Relaxed structures from a DFT study of F on O's site in amorphous In-Zn oxide (In:Zn = 1:5)

They can include metastable forms and reference structures, such as a clean host or a free molecule. Learned potentials proposed many of the starting structures, and made any amorphous part.

A periodic cell (FIn12O77Zn60, charge +1), relaxed in r2SCAN:
150
Lattice="12.2446 0 0 0 12.2446 0 0 0 12.2446" pbc="T T T"
O 9.161 11.12 0.103
In 10.112 5.978 0.365
O 5.805 11.217 0.402
Zn 7.371 10.256 0.453
Zn 7.738 3.235 0.65
O 3.825 7.838 0.724
In 5.91 1.033 0.912
Zn 11.9 1.58 0.857
O 5.722 3.193 0.987
O 0.597 6.835 0.992
O 10.085 7.925 1.113
O 0.819 0.054 1.193
O 1.008 3.035 1.264
Zn 3.965 11.111 1.278
Zn 11.786 8.629 1.549
In 5.569 6.844 1.63
O 1.236 9.616 1.564
O 3.91 0.849 1.666
Zn 2.149 7.867 1.653
Zn 0.463 4.907 1.777
Zn 2.146 1.529 1.87
O 4.021 5.349 2.016
F 7.72 6.25 1.974
O 10.455 1.148 2.051
O 10.698 5.002 2.145
In 9.607 11.407 2.161
Zn 8.572 8.185 2.254
O 7.944 10.024 2.346
O 8.309 3.125 2.513
Zn 10.255 3.111 2.462
Zn 4.982 3.715 2.741
O 11.076 10.025 2.86
O 6.305 0.634 3.035
O 4.489 10.628 3.073
In 0.767 11.112 3.091
Zn 6.471 10.903 3.226
Zn 8.1 4.822 3.449
O 2.597 7.668 3.52
O 5.721 7.727 3.46
O 2.2 0.419 3.623
Zn 2.798 5.704 3.576
O 0.95 5.09 3.674
Zn 7.777 1.655 3.757
Zn 4.102 8.889 3.793
In 4.288 0.528 3.892
Zn 11.072 5.784 3.945
O 8.98 0.085 4.001
Zn 10.673 1.049 4.115
O 6.273 4.611 4.058
O 8.908 7.824 4.146
O 4.144 2.65 4.158
O 11.086 2.91 4.25
Zn 10.475 8.944 4.415
Zn 7.165 8.486 4.705
O 11.98 12.132 4.676
Zn 5.544 6.235 4.826
O 11.663 7.396 4.848
Zn 1.22 8.164 4.754
O 9.396 5.091 4.87
Zn 0.459 3.768 4.984
O 1.317 10.084 4.984
O 6.972 10.339 5.021
Zn 1.407 0.758 5.293
O 3.762 5.524 5.356
O 7.959 2.466 5.542
Zn 8.668 11.206 5.542
Zn 9.799 3.325 5.698
O 4.151 8.867 5.747
Zn 6.589 3.814 5.801
Zn 8.83 6.648 5.86
O 1.61 2.577 6.008
In 3.549 3.438 6.004
O 6.9 7.029 6.004
O 10.167 10.032 5.993
O 4.33 11.81 5.981
Zn 2.873 10.375 6.103
Zn 12.012 10.8 6.223
Zn 5.566 10.184 6.304
O 11.825 4.7 6.518
Zn 3.478 7.153 6.481
O 1.589 7.689 6.658
In 12.005 6.669 6.938
Zn 7.125 1.395 7
O 5.307 2.364 6.96
O 0.892 12.224 7.086
O 10.565 2.237 7.158
O 8.187 12.016 7.22
Zn 0.208 1.756 7.314
O 9.953 7.145 7.438
O 6.691 4.769 7.497
Zn 4.701 0.489 7.73
Zn 9.964 9.106 7.686
O 6.314 9.24 7.827
Zn 6.359 6.916 7.878
Zn 9.461 0.974 8.148
O 3.333 4.159 8.083
O 11.911 9.718 8.089
O 2.885 10.081 8.137
Zn 11.305 3.894 8.175
O 4.216 7.048 8.312
Zn 5.239 3.808 8.452
Zn 8.087 3.96 8.514
In 1.39 8.674 8.623
Zn 4.545 9.037 8.608
Zn 7.477 10.659 8.56
Zn 1.956 11.768 8.621
O 7.885 2.088 8.729
O 3.218 0.989 8.82
O 0.802 6.587 8.911
O 0.438 2.741 9.042
Zn 2.788 5.831 9.041
Zn 2.418 2.754 9.076
O 6.04 11.973 9.085
O 9.785 4.554 9.163
Zn 9.385 6.545 9.268
O 9.121 9.751 9.327
Zn 11.056 10.719 9.546
O 7.411 6.643 9.559
O 10.361 0.237 9.658
Zn 11.979 1.273 10.149
Zn 6.637 1.548 10.136
O 5.925 3.664 10.229
O 1.138 12.201 10.373
O 5.111 9.243 10.459
O 1.693 8.608 10.726
Zn 5.249 11.255 10.735
O 10.48 7.133 10.779
Zn 6.437 7.875 10.801
Zn 3.044 0.707 10.892
Zn 10.277 3.737 10.887
Zn 6.979 5.167 10.885
O 2.351 5.531 10.977
In 0.485 6.771 11.038
O 2.736 2.713 11.071
O 4.979 1.122 11.189
O 11.517 9.921 11.275
Zn 9.372 0.6 11.43
Zn 3.479 8.954 11.422
In 9.63 9.053 11.386
O 10.814 2.029 11.551
Zn 4.587 3.094 11.57
Zn 1.298 3.828 11.647
O 11.817 4.824 11.599
O 8.668 4.614 11.848
O 3.181 10.961 11.768
O 7.696 1.508 11.906
O 5.676 6.232 11.889
In 1.05 10.735 11.941
O 7.723 8.479 12.091
Zn 3.702 5.919 12.213

A periodic cell (FIn12O77Zn60, charge +1), relaxed in HSE06:
150
Lattice="12.2446 0 0 0 12.2446 0 0 0 12.2446" pbc="T T T"
O 9.182 11.133 0.117
In 10.134 5.983 0.358
O 5.816 11.222 0.399
Zn 7.396 10.277 0.453
Zn 7.733 3.234 0.652
O 3.809 7.846 0.732
In 5.906 1.031 0.908
Zn 11.9 1.587 0.863
O 5.718 3.181 0.989
O 0.59 6.845 0.972
O 10.074 7.917 1.101
O 0.815 0.059 1.205
O 1.013 3.039 1.262
Zn 3.98 11.124 1.276
Zn 11.771 8.662 1.496
In 5.534 6.835 1.646
O 1.232 9.633 1.565
O 3.917 0.856 1.667
Zn 2.127 7.878 1.658
Zn 0.453 4.913 1.781
Zn 2.144 1.518 1.877
O 10.448 1.154 2.044
O 4.013 5.348 2.025
F 7.685 6.27 1.99
O 10.695 5.011 2.138
In 9.615 11.406 2.163
Zn 8.58 8.19 2.258
O 7.952 10.028 2.342
O 8.306 3.13 2.516
Zn 10.245 3.123 2.474
Zn 4.977 3.71 2.745
O 11.076 10.03 2.851
O 6.301 0.633 3.028
O 4.497 10.628 3.073
In 0.771 11.107 3.094
Zn 6.479 10.904 3.227
Zn 8.087 4.825 3.449
O 2.587 7.672 3.52
O 5.711 7.721 3.459
O 2.217 0.397 3.618
Zn 2.792 5.711 3.59
Zn 7.782 1.647 3.747
O 0.944 5.091 3.673
Zn 4.099 8.889 3.793
In 4.293 0.524 3.882
Zn 11.064 5.788 3.945
O 8.989 0.08 3.991
Zn 10.685 1.043 4.092
O 6.266 4.603 4.068
O 4.146 2.635 4.17
O 8.911 7.836 4.15
O 11.081 2.907 4.251
Zn 10.484 8.947 4.417
Zn 7.16 8.474 4.706
O 11.997 12.139 4.656
Zn 5.548 6.23 4.826
Zn 1.217 8.167 4.763
O 9.39 5.093 4.868
O 11.661 7.394 4.857
Zn 0.451 3.772 4.985
O 1.316 10.086 4.981
O 6.979 10.328 5.017
Zn 1.421 0.757 5.282
O 3.764 5.514 5.364
O 7.957 2.456 5.535
Zn 8.674 11.2 5.538
Zn 9.791 3.316 5.687
O 4.147 8.863 5.746
Zn 6.588 3.795 5.803
Zn 8.841 6.655 5.86
O 1.619 2.579 5.989
In 3.55 3.431 6.003
O 6.905 7.021 6.009
O 10.187 10.039 5.993
O 4.327 11.811 5.976
Zn 2.874 10.366 6.111
Zn 12.021 10.814 6.216
Zn 5.564 10.189 6.289
O 11.83 4.704 6.524
Zn 3.468 7.153 6.482
O 1.577 7.684 6.665
In 12.008 6.661 6.934
Zn 7.137 1.396 7.005
O 5.301 2.356 6.96
O 0.896 12.233 7.073
O 10.565 2.238 7.155
O 8.197 12.014 7.214
Zn 0.213 1.767 7.295
O 9.972 7.149 7.441
O 6.693 4.757 7.495
Zn 4.687 0.487 7.734
Zn 10.004 9.111 7.693
O 6.303 9.261 7.823
Zn 6.353 6.886 7.879
O 3.332 4.143 8.077
O 11.927 9.736 8.117
O 2.869 10.066 8.139
Zn 9.467 0.971 8.152
Zn 11.295 3.887 8.171
O 4.216 7.036 8.306
Zn 5.24 3.803 8.449
Zn 8.078 3.95 8.531
Zn 7.483 10.66 8.547
In 1.382 8.665 8.624
Zn 4.543 9.026 8.602
Zn 1.936 11.757 8.618
O 7.888 2.081 8.73
O 3.204 0.969 8.826
O 0.799 6.585 8.905
O 0.436 2.733 9.027
Zn 2.778 5.819 9.031
Zn 2.415 2.741 9.076
O 6.048 11.981 9.085
O 9.78 4.549 9.167
Zn 9.388 6.54 9.27
O 9.141 9.752 9.329
O 7.408 6.638 9.561
Zn 11.065 10.717 9.587
O 10.359 0.235 9.665
Zn 11.973 1.276 10.139
Zn 6.646 1.535 10.14
O 5.936 3.671 10.227
O 1.118 12.185 10.373
O 5.092 9.243 10.455
O 1.691 8.582 10.709
Zn 5.257 11.249 10.732
O 10.49 7.135 10.778
Zn 6.434 7.886 10.802
Zn 3.04 0.703 10.886
Zn 10.276 3.748 10.901
Zn 6.971 5.185 10.908
O 2.351 5.523 10.974
In 0.492 6.763 11.029
O 2.74 2.706 11.065
O 4.98 1.109 11.191
O 11.521 9.911 11.328
Zn 9.382 0.611 11.445
Zn 3.462 8.967 11.425
In 9.633 9.045 11.375
O 10.826 2.036 11.549
Zn 4.601 3.072 11.556
O 11.82 4.835 11.603
Zn 1.313 3.83 11.657
O 3.164 10.965 11.777
O 7.692 1.506 11.913
O 8.672 4.627 11.866
O 5.67 6.254 11.909
In 1.045 10.76 11.959
O 7.733 8.516 12.052
Zn 3.692 5.957 12.201

A periodic cell (FIn12O77Zn60, charge -1), relaxed in r2SCAN:
150
Lattice="12.2446 0 0 0 12.2446 0 0 0 12.2446" pbc="T T T"
Zn 3.605 5.902 0.115
O 9.1 11.117 0.071
Zn 7.309 10.174 0.41
O 5.777 11.198 0.432
In 9.908 6.037 0.45
Zn 7.698 3.247 0.624
O 3.779 7.87 0.708
Zn 11.896 1.592 0.842
In 5.894 1.019 0.917
O 5.698 3.188 0.982
O 0.551 6.89 0.995
O 10.011 8.024 1.136
O 0.81 0.064 1.18
O 1.003 3.036 1.242
Zn 3.924 11.102 1.28
Zn 11.748 8.649 1.538
In 5.624 6.966 1.56
O 1.203 9.645 1.575
O 3.893 0.847 1.672
Zn 0.413 4.934 1.69
Zn 2.118 7.9 1.655
Zn 2.136 1.547 1.853
O 10.451 1.132 2.031
O 3.948 5.347 2.023
F 8.13 6.171 1.973
O 10.686 4.991 2.117
In 9.564 11.4 2.119
Zn 8.521 8.197 2.341
O 7.893 10.028 2.303
Zn 10.255 3.103 2.44
O 8.306 3.093 2.483
Zn 4.953 3.753 2.726
O 11.051 10.064 2.864
O 6.283 0.632 3.04
O 4.429 10.637 3.088
In 0.74 11.137 3.095
Zn 6.414 10.884 3.184
Zn 8.115 4.788 3.432
O 2.544 7.68 3.529
O 5.665 7.754 3.53
O 2.173 0.45 3.615
O 0.887 5.096 3.633
Zn 2.74 5.714 3.564
Zn 7.771 1.645 3.738
Zn 4.059 8.887 3.825
In 4.264 0.55 3.892
Zn 11.098 5.767 3.922
O 8.966 0.073 3.969
O 6.282 4.598 4.042
Zn 10.648 1.042 4.092
O 4.138 2.669 4.163
O 11.099 2.899 4.228
O 8.853 7.909 4.226
Zn 10.468 8.97 4.414
O 11.979 12.174 4.694
Zn 5.496 6.222 4.763
O 11.631 7.407 4.837
Zn 1.201 8.165 4.798
Zn 7.069 8.501 4.785
O 9.407 5.097 4.854
Zn 0.474 3.771 4.966
O 1.276 10.09 4.989
O 6.929 10.382 4.992
Zn 1.414 0.8 5.296
O 3.724 5.523 5.345
O 8.015 2.465 5.514
Zn 8.643 11.19 5.509
Zn 9.858 3.351 5.705
Zn 6.661 3.827 5.768
Zn 8.793 6.649 5.83
O 4.092 8.888 5.786
O 1.64 2.623 6.024
In 3.591 3.468 6.03
O 6.857 6.971 5.996
O 10.162 10.066 5.979
O 4.263 11.838 5.98
Zn 2.815 10.383 6.132
Zn 12 10.846 6.234
Zn 5.511 10.254 6.27
O 11.802 4.697 6.49
Zn 3.446 7.122 6.516
O 1.562 7.631 6.691
O 5.35 2.293 6.912
In 11.912 6.68 6.924
Zn 7.171 1.389 6.97
O 0.929 0.015 7.081
O 10.612 2.256 7.169
O 8.228 12.022 7.194
Zn 0.254 1.788 7.336
O 9.86 7.178 7.407
O 6.772 4.692 7.491
Zn 4.701 0.489 7.738
Zn 9.962 9.129 7.667
O 6.324 9.35 7.763
Zn 6.391 6.812 7.857
Zn 9.507 0.971 8.121
O 11.899 9.814 8.059
Zn 11.373 3.932 8.198
O 3.507 4.178 8.155
O 4.378 7.076 8.239
O 2.831 10.06 8.152
Zn 5.373 3.629 8.426
Zn 8.192 3.93 8.516
Zn 4.565 9.077 8.534
Zn 7.491 10.694 8.546
In 1.307 8.646 8.63
Zn 1.955 11.768 8.636
O 7.936 2.065 8.706
O 3.213 1.007 8.819
O 0.272 6.818 8.937
O 0.488 2.774 9.06
Zn 2.473 2.821 9.077
O 6.06 12.013 9.094
O 9.85 4.571 9.176
Zn 9.42 6.564 9.268
O 9.134 9.795 9.305
Zn 3.677 5.787 9.527
O 7.447 6.623 9.506
Zn 11.044 10.74 9.548
O 10.376 0.269 9.664
Zn 6.674 1.503 10.137
Zn 11.98 1.318 10.16
O 6.012 3.497 10.214
O 5.065 9.289 10.403
O 1.125 12.226 10.378
Zn 6.296 7.796 10.724
O 1.656 8.614 10.722
Zn 5.225 11.264 10.741
Zn 6.864 5.171 10.786
Zn 3.021 0.721 10.895
Zn 10.271 3.805 10.945
O 10.367 7.108 10.877
O 2.293 5.571 10.975
O 5.108 6.094 11.019
In 0.412 6.765 11.03
O 2.756 2.735 11.072
O 4.955 1.08 11.206
O 11.483 9.935 11.279
Zn 9.366 0.607 11.421
Zn 3.451 8.944 11.38
In 9.583 9.064 11.363
O 10.789 2.056 11.552
Zn 4.609 3.082 11.551
Zn 1.307 3.858 11.614
O 11.815 4.827 11.658
O 8.563 4.63 11.797
O 3.151 10.963 11.768
O 7.684 1.487 11.923
O 7.644 8.454 11.93
In 1.031 10.729 11.931

A periodic cell (FIn12O77Zn60, charge -1), relaxed in HSE06:
150
Lattice="12.2446 0 0 0 12.2446 0 0 0 12.2446" pbc="T T T"
Zn 3.623 5.934 0.126
O 9.132 11.135 0.088
Zn 7.341 10.2 0.405
O 5.788 11.204 0.424
In 9.928 6.045 0.456
Zn 7.694 3.247 0.632
O 3.752 7.882 0.714
Zn 11.9 1.6 0.849
In 5.889 1.016 0.913
O 5.697 3.173 0.982
O 0.535 6.905 0.985
O 9.996 8.031 1.12
O 0.807 0.067 1.19
O 1.013 3.039 1.242
Zn 3.941 11.108 1.276
Zn 11.735 8.668 1.504
In 5.658 7.014 1.551
O 1.192 9.662 1.575
O 3.899 0.851 1.672
Zn 0.414 4.94 1.7
Zn 2.097 7.911 1.661
Zn 2.135 1.534 1.86
O 10.449 1.138 2.026
O 3.898 5.322 2.022
F 8.208 6.156 2.005
O 10.7 4.992 2.11
In 9.575 11.396 2.124
Zn 8.521 8.197 2.345
O 7.903 10.034 2.295
O 8.307 3.091 2.489
Zn 10.248 3.114 2.453
Zn 4.936 3.765 2.72
O 11.052 10.066 2.862
O 6.278 0.626 3.03
O 4.435 10.637 3.088
In 0.743 11.131 3.097
Zn 6.42 10.878 3.18
Zn 8.102 4.782 3.442
O 2.523 7.686 3.534
O 2.188 0.427 3.61
O 0.877 5.099 3.641
Zn 2.733 5.724 3.568
O 5.648 7.755 3.556
Zn 7.774 1.631 3.726
Zn 4.051 8.883 3.828
In 4.269 0.545 3.878
Zn 11.093 5.765 3.927
O 8.976 0.067 3.96
Zn 10.662 1.035 4.07
O 6.274 4.584 4.053
O 4.143 2.653 4.174
O 11.094 2.895 4.233
O 8.849 7.926 4.233
Zn 10.47 8.971 4.419
O 11.997 12.179 4.673
Zn 5.501 6.215 4.758
Zn 1.191 8.167 4.813
Zn 7.057 8.486 4.798
O 9.405 5.096 4.861
O 11.623 7.404 4.855
Zn 0.464 3.775 4.972
O 1.27 10.092 4.988
O 6.934 10.373 4.985
Zn 1.431 0.793 5.286
O 3.724 5.51 5.351
O 8.009 2.45 5.506
Zn 8.643 11.187 5.505
Zn 9.843 3.337 5.693
Zn 6.654 3.801 5.769
Zn 8.804 6.66 5.83
O 4.079 8.888 5.791
O 1.649 2.622 6.004
In 3.589 3.462 6.024
O 6.865 6.955 6.008
O 10.175 10.076 5.978
O 4.252 11.845 5.972
Zn 2.81 10.374 6.141
Zn 5.501 10.267 6.244
Zn 12.006 10.856 6.227
O 11.817 4.704 6.503
Zn 3.434 7.118 6.516
O 1.551 7.628 6.704
O 5.344 2.282 6.91
In 11.915 6.674 6.932
Zn 7.179 1.393 6.978
O 0.928 0.025 7.07
O 10.61 2.259 7.164
O 8.236 12.026 7.187
Zn 0.257 1.799 7.313
O 9.877 7.183 7.413
O 6.768 4.666 7.49
Zn 4.686 0.485 7.741
Zn 9.994 9.133 7.667
O 6.303 9.393 7.75
Zn 6.377 6.743 7.858
Zn 9.508 0.974 8.125
O 3.507 4.156 8.143
O 11.912 9.833 8.073
Zn 11.358 3.924 8.194
O 4.376 7.061 8.23
O 2.813 10.05 8.155
Zn 5.369 3.611 8.424
Zn 8.175 3.923 8.547
Zn 4.564 9.062 8.521
Zn 7.494 10.7 8.532
In 1.293 8.646 8.633
Zn 1.934 11.761 8.633
O 7.936 2.059 8.708
O 3.2 0.99 8.823
O 0.268 6.825 8.938
O 0.484 2.765 9.041
Zn 2.466 2.81 9.076
O 6.064 12.024 9.096
O 9.843 4.563 9.182
Zn 9.419 6.556 9.275
O 9.156 9.807 9.294
Zn 3.67 5.779 9.53
O 7.444 6.597 9.506
Zn 11.046 10.749 9.566
O 10.374 0.278 9.668
Zn 6.679 1.496 10.147
Zn 11.978 1.323 10.151
O 6.025 3.496 10.209
O 5.038 9.285 10.392
O 1.111 12.218 10.381
Zn 6.286 7.799 10.72
O 1.647 8.597 10.706
Zn 5.23 11.251 10.736
Zn 6.852 5.181 10.819
Zn 3.019 0.719 10.89
O 10.375 7.107 10.882
Zn 10.278 3.82 10.961
O 2.292 5.572 10.989
O 5.089 6.088 10.992
In 0.422 6.759 11.027
O 2.761 2.734 11.063
O 4.954 1.071 11.209
In 9.6 9.064 11.344
O 11.49 9.941 11.301
Zn 9.379 0.623 11.441
Zn 3.432 8.948 11.383
Zn 4.622 3.064 11.541
O 10.806 2.065 11.553
Zn 1.329 3.869 11.631
O 11.824 4.838 11.662
O 8.575 4.638 11.819
O 7.663 8.528 11.835
O 3.135 10.966 11.775
O 7.681 1.486 11.931
In 1.028 10.749 11.944
